Relaxed structures from a DFT study of an O vacancy near the interface of orthorhombic Hf0.5Zr0.5O2(100) on amorphous SiO2

They can include metastable forms and reference structures, such as a clean host or a free molecule. Learned potentials proposed many of the starting structures, and made any amorphous part.

A periodic cell (Hf50O347Si74Zr50), relaxed in HSE06:
521
Lattice="11.3553 11.343 0 -11.2586 11.343 0 0 0 25.8547" pbc="T T T"
O -1.607 7.95 0.02
O -0.135 10.217 0.041
O -1.554 19.361 0.036
O 2.933 5.947 0.149
O 2.934 17.329 0.141
O -0.043 21.6 0.061
O -6.346 7.624 0.234
O -4.461 12.365 0.169
O 6.789 12.403 0.188
O 0.373 6.766 0.317
O 4.981 7.63 0.252
O -4.034 8.818 0.255
O 7.276 8.873 0.251
O 9.363 13.228 0.28
O -6.105 15.508 0.329
O 0.421 18.162 0.311
O -8.84 10.914 0.385
O 2.399 10.914 0.371
O 4.948 15.475 0.396
Zr -2.185 4.111 0.962
Hf 1.116 4.962 0.969
Hf -7.735 9.277 1.047
Zr -8.821 13.156 0.974
Zr 2.423 13.153 0.97
Zr -2.132 15.588 1.017
Hf 1.162 16.345 0.96
Hf 3.551 9.288 1.051
Zr -0.015 8.569 1.209
Zr 0.046 19.951 1.226
Zr 4.696 5.797 1.294
Zr -4.475 10.671 1.265
Zr 6.834 10.69 1.3
Hf -5.233 14.073 1.302
Zr 4.696 17.168 1.304
Hf -3.075 7.375 1.405
Hf -0.863 11.888 1.413
Hf 10.517 11.956 1.442
Hf 5.952 14.126 1.366
Hf -3.034 18.793 1.421
O -2.533 10.659 1.787
O 8.795 10.764 1.761
O -6.971 12.996 1.771
O 4.264 12.977 1.783
O -0.354 15.038 1.809
O -0.386 3.704 1.852
O -4.714 6.183 1.865
O 1.856 8.454 1.885
O -4.657 17.602 1.909
O 1.922 19.812 1.896
O 2.03 3.402 2.447
O -5.987 10.091 2.405
O 5.303 10.105 2.407
O 0.938 12.428 2.442
O 7.725 14.669 2.438
O 0.932 1.099 2.466
O -3.575 14.713 2.464
O 2.04 14.74 2.456
O -2.418 5.6 2.594
O 3.206 5.592 2.634
O -1.401 7.914 2.569
O 3.211 16.925 2.632
O -2.383 17.004 2.612
O -1.356 19.3 2.58
O -7.148 7.91 2.662
O 4.147 7.94 2.668
O -0.294 10.225 2.684
O -4.757 12.367 2.74
O -0.224 21.591 2.701
O 6.506 12.377 2.756
O 0.707 6.144 2.937
O 0.734 17.51 2.923
O -3.826 8.643 2.979
O 7.479 8.75 2.956
O -8.285 10.788 3.033
O 2.997 10.77 3.015
O -1.522 12.982 3.013
O -5.973 15.431 2.956
O 5.323 15.412 2.99
O -1.516 1.639 3.108
Zr 0.262 2.855 3.624
Zr 2.425 7.327 3.613
Zr -6.65 11.872 3.607
Zr 4.624 11.861 3.612
Zr 0.287 14.184 3.597
Zr 2.471 18.678 3.62
Zr -4.251 5.122 3.655
Zr -2.059 9.679 3.734
Zr 9.274 9.722 3.736
Zr -4.222 16.477 3.669
Hf 3.443 4.09 4.004
Hf -0.999 6.297 4.022
Hf -5.658 8.597 3.967
Hf 5.639 8.611 3.965
Hf -10.041 10.896 3.99
Hf 1.24 10.884 3.972
Hf -3.32 13.172 4.031
Hf 7.994 13.166 4.026
Hf 3.462 15.428 4.015
Hf -0.954 17.665 4.037
O -0.956 4.248 4.53
O -5.478 6.539 4.476
O 5.83 6.561 4.487
O 1.256 8.801 4.497
O -3.192 11.115 4.537
O 8.108 11.123 4.539
O -7.73 13.348 4.464
O 3.558 13.349 4.466
O -0.918 15.598 4.503
O 1.309 20.149 4.504
O 0.518 1.293 5.031
O -6.235 10.358 5.025
O 5.062 10.361 5.026
O 0.544 12.63 5.005
O 2.767 5.823 5.109
O -1.73 8.087 5.062
O -3.962 14.918 5.072
O 7.345 14.912 5.06
O 2.805 17.166 5.109
O -1.686 19.457 5.064
O 1.693 3.558 5.231
O -2.831 5.828 5.224
O 1.721 14.899 5.229
O -2.779 17.182 5.232
O -7.355 8.088 5.266
O 3.95 8.095 5.27
O -0.59 10.377 5.27
O -5.056 12.649 5.338
O -0.533 21.734 5.28
O 6.249 12.648 5.351
O 0.201 6.542 5.712
O -4.329 8.836 5.666
O 6.971 8.842 5.665
O -8.824 11.105 5.719
O 2.474 11.106 5.701
O -2.066 13.386 5.729
O -6.553 15.625 5.699
O 4.733 15.617 5.706
O 0.246 17.893 5.715
O 9.227 13.385 5.755
Zr -2.197 4.09 6.303
Zr 4.575 6.36 6.285
Zr 0.08 8.635 6.267
Zr -4.45 10.897 6.286
Zr 6.856 10.901 6.292
Zr -8.944 13.155 6.284
Zr 2.355 13.15 6.277
Zr -2.15 15.439 6.299
Zr 4.625 17.693 6.282
Zr 0.128 19.99 6.277
Hf -3.183 7.434 6.593
Hf -7.652 9.692 6.613
Hf 3.646 9.696 6.611
Hf -0.897 11.981 6.605
Hf 10.416 11.992 6.616
Hf -3.139 18.789 6.597
Hf 1.37 5.143 6.654
Hf -5.4 14.239 6.667
Hf 5.903 14.236 6.664
Hf 1.414 16.486 6.657
O -4.882 6.255 7.112
O 1.921 8.588 7.134
O -4.833 17.606 7.116
O 1.972 19.932 7.136
O -0.359 4.003 7.173
O -2.632 10.86 7.182
O 8.677 10.863 7.184
O -7.123 13.113 7.192
O 4.174 13.112 7.189
O -0.316 15.352 7.168
O 0.829 1.153 7.592
O -1.412 7.971 7.64
O 5.402 10.256 7.65
O 0.868 12.494 7.578
O -1.363 19.32 7.642
O 3.146 5.68 7.684
O -5.899 10.254 7.65
O -3.629 14.797 7.717
O 7.672 14.795 7.718
O 3.192 17.023 7.684
O -2.534 5.706 7.844
O -0.276 10.233 7.824
O -2.486 17.054 7.845
O -0.224 21.581 7.83
O 1.99 3.413 7.94
O -7.036 8 7.869
O 4.268 8.003 7.869
O 2.031 14.757 7.938
O -4.738 12.524 7.983
O 6.564 12.524 7.989
O 0.761 6.291 8.334
O -3.784 8.591 8.318
O 7.522 8.6 8.32
O 0.808 17.636 8.335
O -1.531 1.782 8.421
O -8.232 10.845 8.37
O 3.066 10.849 8.363
O -1.487 13.126 8.409
O -6.012 15.33 8.415
O 5.291 15.329 8.416
Zr -4.366 5.237 8.913
Zr 2.501 7.449 8.878
Zr -2.082 9.753 8.883
Zr 9.227 9.758 8.887
Zr 0.224 14.243 8.945
Zr -4.315 16.583 8.913
Zr 2.551 18.793 8.879
Zr 0.183 2.9 8.95
Zr -6.512 12 8.962
Zr 4.788 12.001 8.96
Hf -10.08 10.84 9.148
Hf 1.22 10.838 9.142
Hf -1.092 6.436 9.179
Hf -1.045 17.782 9.181
Hf -5.6 8.724 9.287
Hf 5.704 8.727 9.287
Hf 3.428 4.053 9.352
Hf -3.323 13.289 9.352
Hf 7.982 13.289 9.353
Hf 3.472 15.397 9.351
O -5.597 6.633 9.684
O 5.711 6.635 9.684
O 1.217 8.789 9.652
O 1.267 20.132 9.656
O -0.982 4.376 9.828
O -0.935 15.72 9.827
O -2.994 11.301 9.975
O 8.311 11.301 9.978
O -7.712 13.331 9.999
O 3.591 13.333 9.996
O 0.653 1.236 10.098
O 0.696 12.579 10.09
O 2.738 5.846 10.249
O -1.698 8.176 10.228
O -6.131 10.489 10.241
O 5.17 10.491 10.241
O -1.652 19.522 10.23
O 2.784 17.19 10.251
O -2.886 5.992 10.399
O -0.586 10.399 10.361
O -3.948 15.071 10.408
O 7.358 15.071 10.408
O -2.837 17.337 10.401
O -0.536 21.744 10.365
O -7.409 8.222 10.547
O 3.897 8.222 10.544
O 1.617 3.562 10.631
O -5.055 12.819 10.633
O 6.25 12.82 10.635
O 1.66 14.904 10.629
O -4.276 8.983 10.936
O 7.027 8.985 10.937
O 0.016 6.577 11.007
O -6.588 15.673 11.046
O 4.717 15.673 11.045
O 0.063 17.921 11.009
O -2.141 2.236 11.141
O -9.03 10.867 11.119
O 2.271 10.867 11.114
O -2.09 13.579 11.136
Zr 4.46 6.428 11.442
Zr 0.13 8.688 11.443
Zr 4.507 17.77 11.444
Zr 0.178 20.031 11.446
Zr -2.259 4.3 11.493
Zr -9.078 12.911 11.516
Zr 2.224 12.912 11.511
Zr -2.212 15.644 11.494
Zr -4.568 10.988 11.683
Zr 6.737 10.989 11.683
Hf -1.279 11.773 11.663
Hf 10.026 11.774 11.667
Hf 1.233 5.285 11.849
Hf -3.07 7.581 11.83
Hf -3.024 18.926 11.831
Hf 1.279 16.627 11.852
O -4.92 6.408 12.149
O 6.387 6.408 12.149
Hf -5.351 14.413 12.111
Hf 5.955 14.414 12.11
O 1.819 8.264 12.282
Hf -7.955 9.525 12.319
Hf 3.351 9.525 12.307
O 1.866 19.612 12.29
O -0.438 4.01 12.515
O -0.396 15.353 12.522
O 0.271 1.503 12.594
O -2.855 11.152 12.595
O 8.448 11.153 12.597
O 0.318 12.848 12.592
O 3.008 5.836 12.825
O 3.051 17.186 12.825
O -1.415 8.208 12.878
O -0.349 10.353 12.942
O -1.367 19.55 12.88
O -0.305 21.697 12.946
O -2.525 5.829 12.988
O -7.796 12.352 12.975
O 3.506 12.357 12.968
O -2.478 17.174 12.99
O -6.14 10.42 13.083
O 5.161 10.42 13.077
O -5.181 12.635 13.134
O 6.12 12.637 13.136
O -6.686 7.768 13.176
O 4.62 7.768 13.172
O -3.806 15.183 13.227
O 7.501 15.183 13.225
O 1.893 3.283 13.283
O 1.936 14.637 13.277
Si 0.28 2.884 13.41
Si 0.325 14.226 13.413
O -4.014 8.316 13.521
O 7.29 8.318 13.521
Si -5.195 7.269 13.563
Si 6.11 7.27 13.562
O -6.73 14.776 13.572
O 4.575 14.785 13.568
O 0.806 5.864 13.769
Si -6.47 11.874 13.786
Si 4.829 11.873 13.781
O 0.85 17.214 13.77
Si -0.973 9.299 14.019
Si -0.929 20.641 14.022
Si -3.492 5.183 14.143
Si -3.445 16.528 14.145
O -8.597 9.88 14.183
O 2.709 9.876 14.171
Si 2.281 6.138 14.317
Si 2.324 17.49 14.318
Si 3.167 3.518 14.393
Si 3.211 14.873 14.383
O -4.815 6.054 14.607
O -4.77 17.398 14.607
O 0.309 8.742 14.811
O 0.354 20.091 14.817
O -0.281 2.678 14.859
O -0.227 14.013 14.866
O -2.1 9.608 15.136
O 9.2 9.598 15.14
O 2.896 4.903 15.168
O 2.534 7.457 15.186
Si 1.878 8.943 15.174
O 2.944 16.255 15.166
O 2.575 18.806 15.194
Si 1.921 20.293 15.185
O -6.492 12.029 15.412
O 4.796 12.023 15.407
O -2.62 5.002 15.487
O -8.381 13.713 15.5
O 2.916 13.721 15.484
O -2.576 16.349 15.49
O -10.909 11.644 15.989
O 0.409 11.637 15.989
Si -0.251 1.777 16.198
Si -0.199 13.109 16.203
Si -7.141 13.18 16.388
Si 4.149 13.18 16.373
O -1.797 7.361 16.459
O 5.122 14.483 16.547
O -1.726 18.695 16.461
Si -2.088 8.951 16.634
O -1.747 12.916 16.616
O 9.556 12.938 16.61
O -6.187 14.497 16.556
Si -2.038 20.281 16.636
Si -1.908 5.776 16.733
O 1.793 9.554 16.691
Si -1.853 17.112 16.737
O 1.829 20.909 16.701
O -0.512 5.023 17.063
Si 0.557 10.491 17.15
O -0.461 16.347 17.053
Si 0.591 21.846 17.155
O 0.546 2.65 17.298
O 0.592 13.979 17.311
O -3.753 14.408 17.343
O 7.801 9.119 17.445
O -3.505 9.162 17.442
O -0.841 9.676 17.39
O 7.545 14.399 17.377
O -0.807 21.03 17.397
Si -5.209 14.922 17.772
Si 6.081 14.911 17.774
O -7.55 12.727 17.897
O 3.712 12.744 17.878
Si -2.553 13.502 17.883
Si 8.765 13.508 17.892
Si -0.211 3.821 18.121
O -2.693 5.57 18.111
Si -0.174 15.152 18.123
O -2.623 16.911 18.127
O -5.151 16.494 18.178
O 6.129 16.491 18.156
O -10.468 11.343 18.511
O 0.866 11.315 18.51
O -1.55 3.101 18.719
O -3.16 12.279 18.723
O 8.19 12.263 18.724
O -1.514 14.433 18.715
Si -4.223 8.922 18.907
Si 7.112 8.889 18.922
Si -3.988 5.809 19.007
Si -3.908 17.129 19.044
O -5.687 14.093 19.068
O 5.585 14.083 19.067
O -5.836 9.068 19.193
O 5.504 9.053 19.214
O 0.694 4.33 19.328
O -4.003 7.381 19.292
O 7.334 7.357 19.342
O 0.71 15.675 19.34
Si -6.979 13.18 19.37
Si 4.277 13.183 19.352
O 1.319 6.884 19.699
O 1.356 18.229 19.693
O 7.854 9.924 19.917
O -3.518 9.956 19.928
Si 0.327 10.924 19.982
Si -2.799 11.396 20.023
Si 8.533 11.378 20.025
O 0.627 20.697 20.032
Si 0.391 22.276 19.995
O 0.599 9.354 20.078
O -1.229 11.191 20.106
O 4.72 11.864 20.147
O 10.105 11.242 20.195
O -6.499 11.889 20.185
O -3.864 5.057 20.423
Si 1.207 5.418 20.374
O -8.207 8.72 20.423
O 3.121 8.7 20.433
O -7.948 13.986 20.405
O 3.325 13.992 20.401
O -3.776 16.354 20.45
Si 1.208 16.772 20.382
Si 1.584 8.215 20.585
Si -6.602 8.795 20.619
Si 4.723 8.783 20.632
Si 1.615 19.57 20.564
O 2.678 5.076 20.912
O 2.661 16.416 20.951
O -10.186 11.722 21.15
O 1.036 11.768 21.143
O 5.111 15.68 21.245
O -3.233 12.22 21.312
O 8.009 12.177 21.299
O -6.141 15.639 21.283
O -6.097 7.44 21.354
O 5.237 7.439 21.376
Si 3.59 3.878 21.452
Si 3.598 15.225 21.452
O 0.233 5.498 21.671
O -6.229 9.926 21.718
O 5.076 9.938 21.716
Si 4.717 11.5 21.729
Si -4.631 15.905 21.747
Si 6.623 15.941 21.7
O 0.219 16.887 21.664
Si -6.513 11.504 21.764
O 1.093 7.921 22.104
O 1.116 19.299 22.085
O 7.276 14.58 22.248
O -3.983 14.564 22.346
O 3.292 11.74 22.393
O -7.94 11.777 22.418
Si 7.27 12.988 22.442
Si -3.938 12.962 22.535
Si -9.519 11.962 22.585
Si 1.72 11.977 22.573
O -5.437 12.35 22.616
O 5.768 12.409 22.551
O -4.8 5.751 22.836
Si 0.489 6.599 22.839
Si 0.501 17.987 22.828
Si -5.827 7.005 22.891
Si 5.512 6.997 22.91
O -4.71 17.095 22.85
O 3.345 3.653 23.042
O 3.389 14.981 23.046
O 1.4 2.088 23.178
O 1.409 13.453 23.165
O 4.151 18.01 23.648
O 4.136 6.647 23.663
O -0.871 6.737 23.694
O -10.037 10.889 23.695
O 1.195 10.905 23.68
O -0.847 18.15 23.695
O -5.117 8.193 23.754
O 6.198 8.203 23.77
O -3.053 12.651 23.846
O 8.112 12.735 23.804
O 1.67 17.57 23.846
O 1.654 6.194 23.864
Si 2.515 14.17 24.149
Si 2.503 2.823 24.152
Si 2.875 6.904 24.672
Si 2.891 18.277 24.657
O 3.296 13.047 24.985
O -7.939 13.07 24.993
O 2.709 8.43 25.175
O 2.745 19.802 25.165
Si -1.09 6.417 25.284
Si -5.412 8.648 25.256
Si 5.889 8.67 25.267
Si -10.149 11.088 25.277
Si 1.089 11.088 25.264
Si 7.975 13.242 25.303
Si -1.051 17.833 25.286
Si -2.968 12.951 25.442
O 1.881 3.554 25.518
O 1.886 14.903 25.511
O -0.604 4.781 25.551
O -6.085 10.071 25.637
O 5.204 10.088 25.648
O -0.573 16.197 25.56
O -3.443 14.524 25.747
O 7.49 14.741 25.665
O 0.607 1.209 25.796
O -2.645 5.872 25.832
O 0.545 12.544 25.786
O -2.617 17.296 25.836
